Relaxed structures from a DFT study of atomic H adsorbed on Ru(0001) precovered with 10.1 H per nm²

They can include metastable forms and reference structures, such as a clean host or a free molecule. Learned potentials proposed many of the starting structures, and made any amorphous part.

A slab (H16Ru100), relaxed in rev-vdW-DF2 with the first 50 atoms held:
116
Lattice="13.5531 0 0 -6.7765 11.7373 0 0 0 22.5" pbc="T T F"
Ru 0 1.565 6
Ru 2.711 1.565 6
Ru 5.421 1.565 6
Ru 8.132 1.565 6
Ru 10.842 1.565 6
Ru -1.355 3.912 6
Ru 1.355 3.912 6
Ru 4.066 3.912 6
Ru 6.777 3.912 6
Ru 9.487 3.912 6
Ru -2.711 6.26 6
Ru 0 6.26 6
Ru 2.711 6.26 6
Ru 5.421 6.26 6
Ru 8.132 6.26 6
Ru -4.066 8.607 6
Ru -1.355 8.607 6
Ru 1.355 8.607 6
Ru 4.066 8.607 6
Ru 6.776 8.607 6
Ru -5.421 10.955 6
Ru -2.711 10.955 6
Ru 0 10.955 6
Ru 2.711 10.955 6
Ru 5.421 10.955 6
Ru 1.355 0.782 8.138
Ru 4.066 0.782 8.138
Ru 6.777 0.782 8.138
Ru 9.487 0.782 8.138
Ru 12.198 0.782 8.138
Ru 0 3.13 8.138
Ru 2.711 3.13 8.138
Ru 5.421 3.13 8.138
Ru 8.132 3.13 8.138
Ru 10.843 3.13 8.138
Ru -1.355 5.477 8.138
Ru 1.355 5.477 8.138
Ru 4.066 5.477 8.138
Ru 6.777 5.477 8.138
Ru 9.487 5.477 8.138
Ru -2.711 7.825 8.138
Ru 0 7.825 8.138
Ru 2.711 7.825 8.138
Ru 5.421 7.825 8.138
Ru 8.132 7.825 8.138
Ru -4.066 10.172 8.138
Ru -1.355 10.172 8.138
Ru 1.355 10.172 8.138
Ru 4.066 10.172 8.138
Ru 6.777 10.172 8.138
Ru 0.004 1.567 10.259
Ru 2.713 1.56 10.261
Ru 5.416 1.569 10.261
Ru 8.13 1.567 10.271
Ru 10.844 1.564 10.271
Ru -1.353 3.912 10.268
Ru 1.359 3.912 10.265
Ru 4.072 3.911 10.259
Ru 6.772 3.911 10.252
Ru 9.485 3.913 10.268
Ru -2.711 6.261 10.266
Ru 0.003 6.258 10.27
Ru 2.713 6.258 10.266
Ru 5.427 6.257 10.265
Ru 8.127 6.263 10.265
Ru -4.065 8.61 10.252
Ru -1.356 8.607 10.267
Ru 1.357 8.607 10.268
Ru 4.067 8.604 10.264
Ru 6.78 8.607 10.266
Ru -5.413 10.949 10.251
Ru -2.715 10.957 10.258
Ru -0.002 10.956 10.269
Ru 2.71 10.955 10.267
Ru 5.423 10.95 10.258
Ru 4.094 0.783 12.323
Ru 6.746 0.798 12.343
Ru 5.434 3.126 12.324
Ru 8.105 3.149 12.342
Ru 6.797 5.445 12.345
Ru 9.471 5.49 12.341
Ru -2.741 7.84 12.338
Ru 8.166 7.805 12.339
Ru -4.045 10.16 12.347
Ru -1.388 10.188 12.338
Ru 1.362 0.767 12.361
Ru 9.465 0.794 12.397
Ru 12.204 0.779 12.357
Ru 0.007 3.106 12.389
Ru 2.748 3.106 12.362
Ru 10.819 3.142 12.396
Ru -1.377 5.488 12.395
Ru 1.359 5.476 12.394
Ru 4.082 5.451 12.364
Ru -0.019 7.838 12.398
Ru 2.71 7.821 12.391
Ru 5.444 7.813 12.392
Ru 1.333 10.187 12.395
Ru 4.091 10.183 12.387
Ru 6.794 10.19 12.362
H 8.102 0.018 13.432
H -1.344 2.335 13.422
H 1.394 2.309 13.427
H 9.455 2.363 13.43
H 0 4.69 13.414
H 2.754 4.659 13.423
H 10.818 4.708 13.437
H 1.35 7.044 13.428
H 4.093 7.029 13.415
H 6.801 7.025 13.415
H -1.381 7.063 13.426
H -0.031 9.406 13.428
H 2.717 9.396 13.409
H 5.449 9.391 13.429
H -5.378 10.938 13.443
H 4.079 11.733 13.423

A slab (H16Ru100), relaxed in rev-vdW-DF2 with the first 50 atoms held:
116
Lattice="13.5531 0 0 -6.7765 11.7373 0 0 0 22.5" pbc="T T F"
Ru 0 1.565 6
Ru 2.711 1.565 6
Ru 5.421 1.565 6
Ru 8.132 1.565 6
Ru 10.842 1.565 6
Ru -1.355 3.912 6
Ru 1.355 3.912 6
Ru 4.066 3.912 6
Ru 6.777 3.912 6
Ru 9.487 3.912 6
Ru -2.711 6.26 6
Ru 0 6.26 6
Ru 2.711 6.26 6
Ru 5.421 6.26 6
Ru 8.132 6.26 6
Ru -4.066 8.607 6
Ru -1.355 8.607 6
Ru 1.355 8.607 6
Ru 4.066 8.607 6
Ru 6.776 8.607 6
Ru -5.421 10.955 6
Ru -2.711 10.955 6
Ru 0 10.955 6
Ru 2.711 10.955 6
Ru 5.421 10.955 6
Ru 1.355 0.782 8.138
Ru 4.066 0.782 8.138
Ru 6.777 0.782 8.138
Ru 9.487 0.782 8.138
Ru 12.198 0.782 8.138
Ru 0 3.13 8.138
Ru 2.711 3.13 8.138
Ru 5.421 3.13 8.138
Ru 8.132 3.13 8.138
Ru 10.843 3.13 8.138
Ru -1.355 5.477 8.138
Ru 1.355 5.477 8.138
Ru 4.066 5.477 8.138
Ru 6.777 5.477 8.138
Ru 9.487 5.477 8.138
Ru -2.711 7.825 8.138
Ru 0 7.825 8.138
Ru 2.711 7.825 8.138
Ru 5.421 7.825 8.138
Ru 8.132 7.825 8.138
Ru -4.066 10.172 8.138
Ru -1.355 10.172 8.138
Ru 1.355 10.172 8.138
Ru 4.066 10.172 8.138
Ru 6.777 10.172 8.138
Ru -0.006 1.57 10.254
Ru 2.709 1.561 10.257
Ru 5.423 1.564 10.265
Ru 8.135 1.567 10.261
Ru 10.844 1.558 10.27
Ru -1.352 3.912 10.261
Ru 1.365 3.91 10.252
Ru 4.064 3.914 10.27
Ru 6.774 3.913 10.267
Ru 9.49 3.911 10.26
Ru -2.711 6.257 10.271
Ru -0.002 6.261 10.258
Ru 2.707 6.261 10.263
Ru 5.425 6.255 10.257
Ru 8.136 6.262 10.257
Ru -4.066 8.608 10.266
Ru -1.356 8.607 10.265
Ru 1.36 8.608 10.27
Ru 4.07 8.603 10.261
Ru 6.769 8.609 10.261
Ru -0.001 10.95 10.259
Ru -5.42 10.957 10.255
Ru -2.712 10.958 10.274
Ru 2.714 10.955 10.259
Ru 5.428 10.952 10.261
Ru 1.338 0.785 12.335
Ru 0.02 3.131 12.336
Ru 2.709 3.106 12.341
Ru 6.795 5.49 12.341
Ru 5.433 7.805 12.342
Ru 8.106 7.823 12.339
Ru 6.806 10.161 12.341
Ru 4.048 0.822 12.367
Ru 6.789 0.775 12.365
Ru 9.459 0.769 12.365
Ru 12.238 0.779 12.363
Ru 5.415 3.133 12.366
Ru 8.13 3.133 12.361
Ru 10.852 3.148 12.392
Ru -1.336 5.468 12.362
Ru 1.347 5.455 12.36
Ru 4.077 5.498 12.366
Ru 9.446 5.475 12.365
Ru -2.732 7.834 12.393
Ru 0.004 7.802 12.391
Ru 2.735 7.811 12.364
Ru -4.096 10.171 12.363
Ru -1.341 10.183 12.389
Ru 1.356 10.201 12.365
Ru 4.068 10.171 12.391
H 2.661 0.031 13.418
H 5.426 0.015 13.415
H -1.315 2.347 13.418
H 6.773 2.345 13.416
H 9.484 2.36 13.413
H 2.689 4.676 13.406
H 5.421 4.726 13.418
H 10.838 4.679 13.421
H -1.344 7.035 13.425
H 1.36 7.013 13.418
H 9.44 7.042 13.425
H -2.73 9.392 13.419
H 0.004 9.4 13.418
H 2.733 9.403 13.419
H 5.438 9.384 13.41
H 4.073 11.72 13.408

A slab (H16Ru100), relaxed in rev-vdW-DF2 with the first 50 atoms held:
116
Lattice="13.5531 0 0 -6.7765 11.7373 0 0 0 22.5" pbc="T T F"
Ru 0 1.565 6
Ru 2.711 1.565 6
Ru 5.421 1.565 6
Ru 8.132 1.565 6
Ru 10.842 1.565 6
Ru -1.355 3.912 6
Ru 1.355 3.912 6
Ru 4.066 3.912 6
Ru 6.777 3.912 6
Ru 9.487 3.912 6
Ru -2.711 6.26 6
Ru 0 6.26 6
Ru 2.711 6.26 6
Ru 5.421 6.26 6
Ru 8.132 6.26 6
Ru -4.066 8.607 6
Ru -1.355 8.607 6
Ru 1.355 8.607 6
Ru 4.066 8.607 6
Ru 6.776 8.607 6
Ru -5.421 10.955 6
Ru -2.711 10.955 6
Ru 0 10.955 6
Ru 2.711 10.955 6
Ru 5.421 10.955 6
Ru 1.355 0.782 8.138
Ru 4.066 0.782 8.138
Ru 6.777 0.782 8.138
Ru 9.487 0.782 8.138
Ru 12.198 0.782 8.138
Ru 0 3.13 8.138
Ru 2.711 3.13 8.138
Ru 5.421 3.13 8.138
Ru 8.132 3.13 8.138
Ru 10.843 3.13 8.138
Ru -1.355 5.477 8.138
Ru 1.355 5.477 8.138
Ru 4.066 5.477 8.138
Ru 6.777 5.477 8.138
Ru 9.487 5.477 8.138
Ru -2.711 7.825 8.138
Ru 0 7.825 8.138
Ru 2.711 7.825 8.138
Ru 5.421 7.825 8.138
Ru 8.132 7.825 8.138
Ru -4.066 10.172 8.138
Ru -1.355 10.172 8.138
Ru 1.355 10.172 8.138
Ru 4.066 10.172 8.138
Ru 6.777 10.172 8.138
Ru 6.777 3.912 10.245
Ru 0.003 1.566 10.253
Ru 2.714 1.561 10.263
Ru 5.416 1.569 10.265
Ru 8.13 1.568 10.27
Ru 10.845 1.564 10.271
Ru -1.352 3.912 10.269
Ru 1.357 3.914 10.257
Ru 4.069 3.91 10.27
Ru 9.486 3.911 10.271
Ru -2.711 6.26 10.269
Ru 0.001 6.259 10.267
Ru 2.715 6.259 10.265
Ru 5.426 6.257 10.267
Ru 8.126 6.261 10.264
Ru -4.065 8.611 10.25
Ru -1.357 8.609 10.269
Ru 1.358 8.606 10.268
Ru 4.066 8.606 10.263
Ru 6.781 8.607 10.265
Ru 5.422 10.949 10.258
Ru -5.414 10.956 10.26
Ru -2.713 10.952 10.25
Ru -0.002 10.956 10.267
Ru 2.712 10.954 10.267
Ru 1.349 0.787 12.347
Ru 4.088 0.768 12.337
Ru 6.758 0.793 12.342
Ru 5.452 3.134 12.344
Ru 8.105 3.145 12.343
Ru 6.793 5.447 12.343
Ru 9.47 5.489 12.343
Ru -2.741 7.844 12.339
Ru 8.167 7.805 12.339
Ru -4.051 10.161 12.345
Ru -1.386 10.191 12.338
Ru 9.467 0.795 12.395
Ru 12.22 0.786 12.358
Ru 0.024 3.095 12.36
Ru 2.713 3.108 12.364
Ru 10.824 3.143 12.396
Ru -1.38 5.488 12.395
Ru 1.358 5.459 12.391
Ru 4.086 5.465 12.367
Ru -0.018 7.835 12.396
Ru 2.71 7.823 12.39
Ru 5.444 7.814 12.393
Ru 1.334 10.186 12.394
Ru 4.09 10.183 12.387
Ru 6.797 10.186 12.364
H 8.106 0.012 13.435
H 10.861 0.002 13.415
H -1.319 2.323 13.422
H 4.069 2.318 13.411
H 9.46 2.364 13.428
H 0.014 4.68 13.408
H 2.714 4.664 13.418
H 10.818 4.708 13.439
H 1.35 7.038 13.418
H 4.092 7.035 13.423
H 6.803 7.027 13.415
H -1.381 7.063 13.425
H -0.03 9.404 13.425
H 2.711 9.395 13.411
H 5.45 9.393 13.429
H -5.382 10.951 13.432

A slab (H16Ru100), relaxed in rev-vdW-DF2 with the first 50 atoms held:
116
Lattice="13.5531 0 0 -6.7765 11.7373 0 0 0 22.5" pbc="T T F"
Ru 0 1.565 6
Ru 2.711 1.565 6
Ru 5.421 1.565 6
Ru 8.132 1.565 6
Ru 10.842 1.565 6
Ru -1.355 3.912 6
Ru 1.355 3.912 6
Ru 4.066 3.912 6
Ru 6.777 3.912 6
Ru 9.487 3.912 6
Ru -2.711 6.26 6
Ru 0 6.26 6
Ru 2.711 6.26 6
Ru 5.421 6.26 6
Ru 8.132 6.26 6
Ru -4.066 8.607 6
Ru -1.355 8.607 6
Ru 1.355 8.607 6
Ru 4.066 8.607 6
Ru 6.776 8.607 6
Ru -5.421 10.955 6
Ru -2.711 10.955 6
Ru 0 10.955 6
Ru 2.711 10.955 6
Ru 5.421 10.955 6
Ru 1.355 0.782 8.138
Ru 4.066 0.782 8.138
Ru 6.777 0.782 8.138
Ru 9.487 0.782 8.138
Ru 12.198 0.782 8.138
Ru 0 3.13 8.138
Ru 2.711 3.13 8.138
Ru 5.421 3.13 8.138
Ru 8.132 3.13 8.138
Ru 10.843 3.13 8.138
Ru -1.355 5.477 8.138
Ru 1.355 5.477 8.138
Ru 4.066 5.477 8.138
Ru 6.777 5.477 8.138
Ru 9.487 5.477 8.138
Ru -2.711 7.825 8.138
Ru 0 7.825 8.138
Ru 2.711 7.825 8.138
Ru 5.421 7.825 8.138
Ru 8.132 7.825 8.138
Ru -4.066 10.172 8.138
Ru -1.355 10.172 8.138
Ru 1.355 10.172 8.138
Ru 4.066 10.172 8.138
Ru 6.777 10.172 8.138
Ru 2.717 1.56 10.248
Ru 0.006 1.56 10.254
Ru 5.418 1.565 10.26
Ru 8.13 1.565 10.264
Ru 10.844 1.561 10.253
Ru -1.355 3.909 10.267
Ru 1.356 3.911 10.269
Ru 4.066 3.91 10.263
Ru 6.776 3.914 10.275
Ru 9.49 3.912 10.27
Ru -2.708 6.26 10.261
Ru 0.002 6.258 10.265
Ru 2.709 6.26 10.263
Ru 5.423 6.259 10.258
Ru 8.132 6.256 10.254
Ru -4.071 8.608 10.262
Ru -1.357 8.608 10.27
Ru 1.356 8.605 10.266
Ru 4.069 8.607 10.268
Ru 6.782 8.607 10.265
Ru -5.416 10.956 10.271
Ru -2.71 10.96 10.251
Ru -0.001 10.951 10.262
Ru 2.712 10.956 10.27
Ru 5.424 10.956 10.271
Ru 1.373 0.812 12.339
Ru 4.055 0.779 12.318
Ru -0.002 3.108 12.345
Ru 2.707 3.092 12.343
Ru 10.838 3.103 12.346
Ru -2.731 7.835 12.34
Ru 8.15 7.805 12.343
Ru -4.027 10.165 12.342
Ru -1.387 10.187 12.341
Ru 6.761 0.789 12.359
Ru 9.501 0.823 12.365
Ru 12.204 0.825 12.364
Ru 5.404 3.099 12.365
Ru 8.157 3.117 12.368
Ru -1.372 5.462 12.393
Ru 1.359 5.452 12.392
Ru 4.088 5.467 12.387
Ru 6.792 5.513 12.366
Ru 9.476 5.487 12.363
Ru -0.026 7.837 12.394
Ru 2.71 7.826 12.391
Ru 5.441 7.816 12.365
Ru 1.343 10.181 12.393
Ru 4.065 10.169 12.393
Ru 6.798 10.161 12.395
H 0.025 0.035 13.402
H 8.112 0.012 13.409
H 10.853 0.042 13.413
H 6.746 2.314 13.428
H -0.004 4.668 13.422
H 2.722 4.663 13.412
H 5.411 4.697 13.414
H 8.141 4.734 13.425
H 10.835 4.69 13.419
H -1.38 7.046 13.422
H 1.348 7.039 13.414
H 4.08 7.024 13.42
H -5.386 9.386 13.415
H -0.027 9.413 13.424
H 2.703 9.396 13.432
H 5.444 9.387 13.427

A slab (H17Ru100), relaxed in rev-vdW-DF2 with the first 50 atoms held:
117
Lattice="13.5531 0 0 -6.7765 11.7373 0 0 0 20" pbc="T T F"
Ru 0 1.565 6
Ru 2.711 1.565 6
Ru 5.421 1.565 6
Ru 8.132 1.565 6
Ru 10.842 1.565 6
Ru -1.355 3.912 6
Ru 1.355 3.912 6
Ru 4.066 3.912 6
Ru 6.777 3.912 6
Ru 9.487 3.912 6
Ru -2.711 6.26 6
Ru 0 6.26 6
Ru 2.711 6.26 6
Ru 5.421 6.26 6
Ru 8.132 6.26 6
Ru -4.066 8.607 6
Ru -1.355 8.607 6
Ru 1.355 8.607 6
Ru 4.066 8.607 6
Ru 6.776 8.607 6
Ru -5.421 10.955 6
Ru -2.711 10.955 6
Ru 0 10.955 6
Ru 2.711 10.955 6
Ru 5.421 10.955 6
Ru 1.355 0.782 8.138
Ru 4.066 0.782 8.138
Ru 6.777 0.782 8.138
Ru 9.487 0.782 8.138
Ru 12.198 0.782 8.138
Ru 0 3.13 8.138
Ru 2.711 3.13 8.138
Ru 5.421 3.13 8.138
Ru 8.132 3.13 8.138
Ru 10.843 3.13 8.138
Ru -1.355 5.477 8.138
Ru 1.355 5.477 8.138
Ru 4.066 5.477 8.138
Ru 6.777 5.477 8.138
Ru 9.487 5.477 8.138
Ru -2.711 7.825 8.138
Ru 0 7.825 8.138
Ru 2.711 7.825 8.138
Ru 5.421 7.825 8.138
Ru 8.132 7.825 8.138
Ru -4.066 10.172 8.138
Ru -1.355 10.172 8.138
Ru 1.355 10.172 8.138
Ru 4.066 10.172 8.138
Ru 6.777 10.172 8.138
Ru 1.357 3.913 10.243
Ru -1.351 8.606 10.244
Ru 0 1.566 10.265
Ru 2.712 1.565 10.265
Ru 5.424 1.564 10.263
Ru 8.132 1.566 10.262
Ru 10.845 1.565 10.265
Ru -1.351 3.912 10.268
Ru 4.063 3.913 10.27
Ru 6.779 3.91 10.262
Ru 9.488 3.912 10.265
Ru -2.706 6.26 10.268
Ru 0.007 6.262 10.266
Ru 2.705 6.263 10.265
Ru 5.42 6.258 10.261
Ru 8.135 6.26 10.264
Ru -4.061 8.604 10.264
Ru 1.356 8.6 10.265
Ru 4.069 8.609 10.251
Ru 6.777 8.607 10.27
Ru -5.42 10.953 10.27
Ru -2.705 10.953 10.263
Ru 0.001 10.952 10.268
Ru 2.709 10.955 10.261
Ru 5.422 10.954 10.269
Ru 0.033 3.148 12.341
Ru 2.679 3.143 12.341
Ru -1.332 5.486 12.344
Ru 1.357 5.457 12.341
Ru 4.047 5.49 12.342
Ru -2.676 7.844 12.341
Ru -0.015 7.834 12.341
Ru 2.72 7.829 12.342
Ru -1.358 10.135 12.341
Ru 1.359 10.148 12.343
Ru 1.356 0.804 12.364
Ru 4.047 0.769 12.39
Ru 6.779 0.759 12.394
Ru 9.489 0.759 12.388
Ru 12.224 0.79 12.39
Ru 5.401 3.143 12.392
Ru 8.131 3.129 12.387
Ru 10.864 3.143 12.393
Ru 6.758 5.489 12.389
Ru 9.509 5.486 12.393
Ru 5.388 7.817 12.361
Ru 8.153 7.84 12.39
Ru 4.042 10.146 12.36
Ru -4.046 10.159 12.364
Ru 6.779 10.171 12.392
H 0.001 0.02 13.436
H 2.728 0.011 13.432
H 6.764 2.342 13.414
H 9.493 2.343 13.41
H -1.333 2.367 13.421
H 4.043 2.36 13.411
H -2.689 4.709 13.433
H 5.397 4.708 13.43
H 8.13 4.704 13.412
H 1.351 7.04 13.399
H 6.759 7.038 13.412
H -4.037 7.051 13.419
H -5.404 9.382 13.437
H 5.373 9.362 13.423
H -1.356 11.712 13.411
H 1.353 11.712 13.43
H 4.053 11.725 13.412

A slab (H17Ru100), relaxed in rev-vdW-DF2 with the first 50 atoms held:
117
Lattice="13.5531 0 0 -6.7765 11.7373 0 0 0 20" pbc="T T F"
Ru 0 1.565 6
Ru 2.711 1.565 6
Ru 5.421 1.565 6
Ru 8.132 1.565 6
Ru 10.842 1.565 6
Ru -1.355 3.912 6
Ru 1.355 3.912 6
Ru 4.066 3.912 6
Ru 6.777 3.912 6
Ru 9.487 3.912 6
Ru -2.711 6.26 6
Ru 0 6.26 6
Ru 2.711 6.26 6
Ru 5.421 6.26 6
Ru 8.132 6.26 6
Ru -4.066 8.607 6
Ru -1.355 8.607 6
Ru 1.355 8.607 6
Ru 4.066 8.607 6
Ru 6.776 8.607 6
Ru -5.421 10.955 6
Ru -2.711 10.955 6
Ru 0 10.955 6
Ru 2.711 10.955 6
Ru 5.421 10.955 6
Ru 1.355 0.782 8.138
Ru 4.066 0.782 8.138
Ru 6.777 0.782 8.138
Ru 9.487 0.782 8.138
Ru 12.198 0.782 8.138
Ru 0 3.13 8.138
Ru 2.711 3.13 8.138
Ru 5.421 3.13 8.138
Ru 8.132 3.13 8.138
Ru 10.843 3.13 8.138
Ru -1.355 5.477 8.138
Ru 1.355 5.477 8.138
Ru 4.066 5.477 8.138
Ru 6.777 5.477 8.138
Ru 9.487 5.477 8.138
Ru -2.711 7.825 8.138
Ru 0 7.825 8.138
Ru 2.711 7.825 8.138
Ru 5.421 7.825 8.138
Ru 8.132 7.825 8.138
Ru -4.066 10.172 8.138
Ru -1.355 10.172 8.138
Ru 1.355 10.172 8.138
Ru 4.066 10.172 8.138
Ru 6.777 10.172 8.138
Ru -4.06 8.607 10.246
Ru 0 1.564 10.265
Ru 2.716 1.565 10.27
Ru 5.426 1.561 10.262
Ru 8.126 1.567 10.261
Ru 10.843 1.563 10.265
Ru -1.356 3.913 10.267
Ru 1.355 3.909 10.261
Ru 4.071 3.911 10.26
Ru 6.783 3.909 10.262
Ru 9.489 3.915 10.255
Ru -2.709 6.258 10.265
Ru 0.001 6.259 10.27
Ru 2.713 6.262 10.262
Ru 5.423 6.253 10.27
Ru 8.127 6.264 10.255
Ru -1.357 8.608 10.274
Ru 1.354 8.607 10.264
Ru 4.07 8.606 10.259
Ru 6.78 8.606 10.262
Ru 0.003 10.949 10.259
Ru -5.423 10.957 10.257
Ru -2.712 10.956 10.264
Ru 2.715 10.957 10.256
Ru 5.421 10.951 10.271
Ru 6.789 0.763 12.343
Ru 9.463 0.779 12.339
Ru 8.162 3.119 12.341
Ru 9.459 5.47 12.338
Ru 8.154 7.822 12.335
Ru 1.371 10.186 12.339
Ru 1.358 0.759 12.39
Ru 4.092 0.768 12.366
Ru 12.178 0.79 12.392
Ru 0.018 3.142 12.388
Ru 5.425 3.129 12.392
Ru 10.809 3.126 12.362
Ru 2.712 3.159 12.366
Ru -1.377 5.49 12.393
Ru 1.386 5.46 12.367
Ru 4.037 5.464 12.366
Ru 6.817 5.473 12.364
Ru -2.737 7.815 12.361
Ru 0.015 7.841 12.393
Ru 2.711 7.823 12.36
Ru 5.43 7.844 12.392
Ru -4.073 10.154 12.357
Ru -1.34 10.213 12.368
Ru 4.026 10.171 12.364
Ru 6.797 10.163 12.362
H 10.798 -0.001 13.425
H 6.797 2.341 13.41
H 12.179 2.347 13.414
H 1.359 2.355 13.417
H 4.087 2.359 13.419
H 0.008 4.692 13.421
H 5.429 4.68 13.409
H 10.792 4.697 13.422
H -1.376 7.045 13.422
H 1.37 7.049 13.424
H 6.816 7.044 13.416
H 4.067 7.055 13.413
H -2.751 9.384 13.411
H 0.016 9.431 13.425
H 5.416 9.376 13.421
H -6.766 11.729 13.426
H -4.062 11.71 13.417

A slab (H17Ru100), relaxed in rev-vdW-DF2 with the first 50 atoms held:
117
Lattice="13.5531 0 0 -6.7765 11.7373 0 0 0 20" pbc="T T F"
Ru 0 1.565 6
Ru 2.711 1.565 6
Ru 5.421 1.565 6
Ru 8.132 1.565 6
Ru 10.842 1.565 6
Ru -1.355 3.912 6
Ru 1.355 3.912 6
Ru 4.066 3.912 6
Ru 6.777 3.912 6
Ru 9.487 3.912 6
Ru -2.711 6.26 6
Ru 0 6.26 6
Ru 2.711 6.26 6
Ru 5.421 6.26 6
Ru 8.132 6.26 6
Ru -4.066 8.607 6
Ru -1.355 8.607 6
Ru 1.355 8.607 6
Ru 4.066 8.607 6
Ru 6.776 8.607 6
Ru -5.421 10.955 6
Ru -2.711 10.955 6
Ru 0 10.955 6
Ru 2.711 10.955 6
Ru 5.421 10.955 6
Ru 1.355 0.782 8.138
Ru 4.066 0.782 8.138
Ru 6.777 0.782 8.138
Ru 9.487 0.782 8.138
Ru 12.198 0.782 8.138
Ru 0 3.13 8.138
Ru 2.711 3.13 8.138
Ru 5.421 3.13 8.138
Ru 8.132 3.13 8.138
Ru 10.843 3.13 8.138
Ru -1.355 5.477 8.138
Ru 1.355 5.477 8.138
Ru 4.066 5.477 8.138
Ru 6.777 5.477 8.138
Ru 9.487 5.477 8.138
Ru -2.711 7.825 8.138
Ru 0 7.825 8.138
Ru 2.711 7.825 8.138
Ru 5.421 7.825 8.138
Ru 8.132 7.825 8.138
Ru -4.066 10.172 8.138
Ru -1.355 10.172 8.138
Ru 1.355 10.172 8.138
Ru 4.066 10.172 8.138
Ru 6.777 10.172 8.138
Ru -4.062 8.605 10.245
Ru 0.002 1.564 10.271
Ru 2.714 1.562 10.267
Ru 5.422 1.567 10.256
Ru 8.132 1.564 10.268
Ru 10.842 1.564 10.271
Ru -1.354 3.908 10.251
Ru 1.358 3.914 10.263
Ru 4.068 3.91 10.26
Ru 6.777 3.913 10.262
Ru 9.486 3.914 10.263
Ru -2.704 6.263 10.265
Ru -0.005 6.263 10.264
Ru 2.709 6.258 10.261
Ru 5.424 6.259 10.264
Ru 8.135 6.261 10.268
Ru -1.355 8.605 10.273
Ru 1.358 8.607 10.25
Ru 4.066 8.608 10.269
Ru 6.781 8.604 10.263
Ru -5.415 10.954 10.265
Ru -2.71 10.95 10.264
Ru -0.001 10.954 10.256
Ru 2.711 10.954 10.27
Ru 5.423 10.954 10.27
Ru -1.354 5.466 12.341
Ru 1.332 5.493 12.342
Ru 9.51 5.489 12.342
Ru -2.723 7.83 12.342
Ru 0.008 7.825 12.343
Ru 8.163 7.844 12.34
Ru -4.053 10.143 12.34
Ru -1.353 10.177 12.326
Ru 4.092 0.749 12.367
Ru 1.356 0.757 12.392
Ru 6.756 0.751 12.362
Ru 9.493 0.778 12.391
Ru 12.197 0.783 12.394
Ru 2.689 3.141 12.392
Ru 5.42 3.11 12.386
Ru 8.156 3.139 12.39
Ru -0.008 3.158 12.361
Ru 10.853 3.163 12.36
Ru 4.046 5.489 12.388
Ru 6.799 5.487 12.393
Ru 2.68 7.818 12.361
Ru 5.443 7.84 12.39
Ru 1.318 10.154 12.361
Ru 4.063 10.172 12.393
Ru 6.8 10.16 12.362
H 10.838 -0.001 13.442
H 4.071 2.335 13.411
H 6.764 2.335 13.406
H -1.353 2.404 13.425
H 1.354 2.365 13.416
H 9.488 2.369 13.426
H 2.69 4.708 13.427
H 5.418 4.697 13.402
H 8.149 4.707 13.43
H -1.359 7.046 13.407
H 4.051 7.038 13.412
H 6.801 7.053 13.421
H 2.657 9.364 13.417
H 5.437 9.376 13.433
H -6.756 11.727 13.434
H -4.035 11.697 13.416
H 1.309 11.709 13.42
